Relaxed structures: P4/mmm TiAl(110) on P6/mmm TaB2(10-11)

4 cells of TiAl(110) on 5 of TaB2(10-11), with [001] along [10-1-2]; the film is strained by +4.7% and −2.9% in the plane and −0.6% along its normal. The learned potential PET-MAD placed the film on the substrate, for up to three pairs of terminations. DFT then relaxed up to 6 Å on each side of the interface, with the rest of the substrate held and the rest of the film rigid, and the same atoms of each slab alone.

The interface (24 Al, 60 B, 30 Ta and 24 Ti atoms), relaxed in r2SCAN+rVV10:
138
Lattice="0 8.5047 0 -7.7049 -4.2523 0 0 0 35.84" pbc="T T F"
B -7.703 -2.414 6.529
B -4.621 -2.414 6.529
B -6.162 1.838 6.529
B -3.08 1.838 6.529
B -1.539 6.091 6.529
B -6.163 -1.761 6.804
B -7.704 2.491 6.804
B -4.622 2.491 6.804
B -1.54 2.491 6.804
B -3.081 6.744 6.804
Ta -7.704 0.058 6.935
Ta -4.622 0.058 6.935
Ta -1.54 0.058 6.935
Ta -6.163 4.311 6.935
Ta -3.081 4.311 6.935
B -6.163 -0.666 8.57
B -3.081 -0.666 8.57
B -7.704 3.587 8.57
B -4.622 3.587 8.57
B -1.54 3.587 8.57
Ta -7.703 -2.481 8.926
Ta -4.622 -2.481 8.926
Ta -6.162 1.771 8.926
Ta -3.08 1.771 8.926
Ta -1.54 6.023 8.926
B -4.623 -0.075 9.249
B -1.541 -0.075 9.249
B -6.164 4.177 9.249
B -3.082 4.177 9.249
B 0 4.177 9.249
B -6.164 -3.18 10.64
B -4.623 1.073 10.64
B -1.541 1.073 10.64
B -3.082 5.325 10.64
B 0 5.325 10.64
Ta -6.163 -0.771 10.982
Ta -3.082 -0.771 10.982
Ta -4.623 3.481 10.982
Ta -1.541 3.482 10.982
Ta 0 7.734 10.982
B -6.164 1.632 11.331
B -3.082 1.632 11.331
B 0 1.632 11.331
B -4.623 5.884 11.331
B -1.541 5.884 11.331
B -4.623 -1.504 12.717
B -6.164 2.749 12.717
B -3.082 2.749 12.717
B 0 2.749 12.717
B -1.541 7.001 12.717
Ta -4.626 0.91 13.047
Ta -6.168 -3.352 13.065
Ta -1.541 0.91 13.053
Ta -3.081 5.154 13.066
Ta -0.001 5.159 13.051
B -6.168 -0.952 13.429
B -3.087 -0.949 13.427
B -4.628 3.306 13.409
B -1.542 3.306 13.418
B -0.01 7.559 13.417
B -6.17 0.197 14.802
B -3.087 0.197 14.802
B -0.008 0.203 14.798
B -4.628 4.451 14.8
B -1.544 4.455 14.796
Ta -6.172 2.6 15.105
Ta -3.081 2.597 15.107
Ta -7.702 -1.666 15.153
Ta -4.628 -1.666 15.178
Ta -1.554 6.841 15.154
B -4.629 0.746 15.483
B -1.545 0.761 15.496
B -6.167 5.028 15.503
B -3.09 5.028 15.501
B -0.006 5.013 15.496
B -4.631 1.875 16.9
B -6.175 -2.347 17.005
B -7.693 1.902 16.958
B -1.567 1.906 16.956
B -3.086 6.157 17.001
Ta -7.702 -4.177 17.137
Ta -4.631 4.324 17.15
Ta -1.56 4.33 17.131
Ta -6.188 0.05 17.162
Ta -3.071 0.048 17.161
B -6.136 2.476 17.424
B -3.129 2.476 17.429
B -0.056 2.48 17.628
B -1.507 6.729 17.62
B -4.633 -1.772 17.715
Ti -6.411 -2.592 19.377
Ti -6.799 1.966 19.43
Ti -2.424 1.956 19.417
Ti -2.836 5.909 19.374
Al -4.624 -0.226 19.557
Al -0.566 3.895 19.645
Al -0.972 -0.368 19.651
Al -4.615 3.781 19.801
Ti -4.623 -2.455 21.6
Al -6.508 -0.335 21.57
Al -2.73 -0.335 21.571
Ti -4.615 1.759 21.594
Ti -0.726 1.783 21.582
Al -6.582 3.89 21.562
Al -2.661 3.889 21.562
Ti -0.81 6.023 21.582
Al -0.786 -0.359 23.538
Al -4.619 3.886 23.525
Al -0.75 3.895 23.537
Ti -6.541 -2.499 23.585
Al -4.62 -0.349 23.553
Ti -6.553 1.786 23.577
Ti -2.685 1.782 23.58
Ti -2.7 6.013 23.586
Ti -4.62 -2.485 25.523
Al -6.547 -0.36 25.53
Al -2.695 -0.36 25.53
Ti -4.62 1.767 25.523
Ti -0.768 1.767 25.523
Al -6.547 3.893 25.53
Al -2.695 3.893 25.53
Ti -0.768 6.02 25.523
Ti -6.546 -2.487 27.484
Al -4.621 -0.36 27.509
Al -0.768 -0.36 27.509
Ti -6.546 1.766 27.484
Ti -2.693 1.766 27.484
Al -4.621 3.893 27.509
Al -0.768 3.893 27.509
Ti -2.693 6.018 27.484
Ti -4.622 -2.484 29.423
Al -6.548 -0.361 29.439
Al -2.696 -0.361 29.439
Ti -4.622 1.768 29.423
Ti -0.769 1.768 29.423
Al -6.548 3.892 29.439
Al -2.696 3.891 29.439
Ti -0.769 6.021 29.423

The strained slab of P4/mmm TiAl(110) alone (24 Al and 24 Ti atoms), relaxed in r2SCAN+rVV10:
48
Lattice="0 8.5047 0 -7.7049 -4.2523 0 0 0 23.04" pbc="T T F"
Ti -6.551 -2.606 6.636
Al -4.625 -0.479 6.617
Ti -6.551 1.647 6.636
Ti -2.699 1.647 6.636
Al -4.625 3.773 6.617
Al -0.772 3.773 6.617
Ti -2.699 5.899 6.636
Al -0.772 8.025 6.617
Al -6.551 -0.48 8.525
Al -2.698 -0.48 8.525
Al -6.551 3.773 8.525
Al -2.698 3.773 8.525
Ti -4.624 1.647 8.58
Ti -0.772 1.647 8.58
Ti -4.624 5.899 8.58
Ti -0.772 5.899 8.58
Al -4.624 -0.479 10.534
Al -4.624 3.773 10.534
Al -0.771 3.773 10.534
Al -0.771 8.025 10.534
Ti -6.55 -2.606 10.554
Ti -6.55 1.647 10.554
Ti -2.697 1.647 10.554
Ti -2.697 5.899 10.554
Al -6.55 -0.48 12.495
Al -2.697 -0.48 12.495
Ti -4.623 1.647 12.488
Ti -0.77 1.647 12.488
Al -6.55 3.773 12.495
Al -2.697 3.773 12.495
Ti -4.623 5.9 12.488
Ti -0.77 5.9 12.488
Ti -6.548 -2.607 14.449
Ti -6.548 1.646 14.449
Ti -2.696 1.646 14.449
Ti -2.696 5.898 14.449
Al -4.623 -0.48 14.474
Al -4.623 3.772 14.474
Al -0.771 3.772 14.474
Al -0.771 8.025 14.474
Al -6.551 -0.481 16.404
Al -2.698 -0.481 16.404
Ti -4.625 1.648 16.388
Ti -0.772 1.648 16.388
Al -6.551 3.771 16.404
Al -2.698 3.771 16.404
Ti -4.625 5.9 16.388
Ti -0.772 5.9 16.388
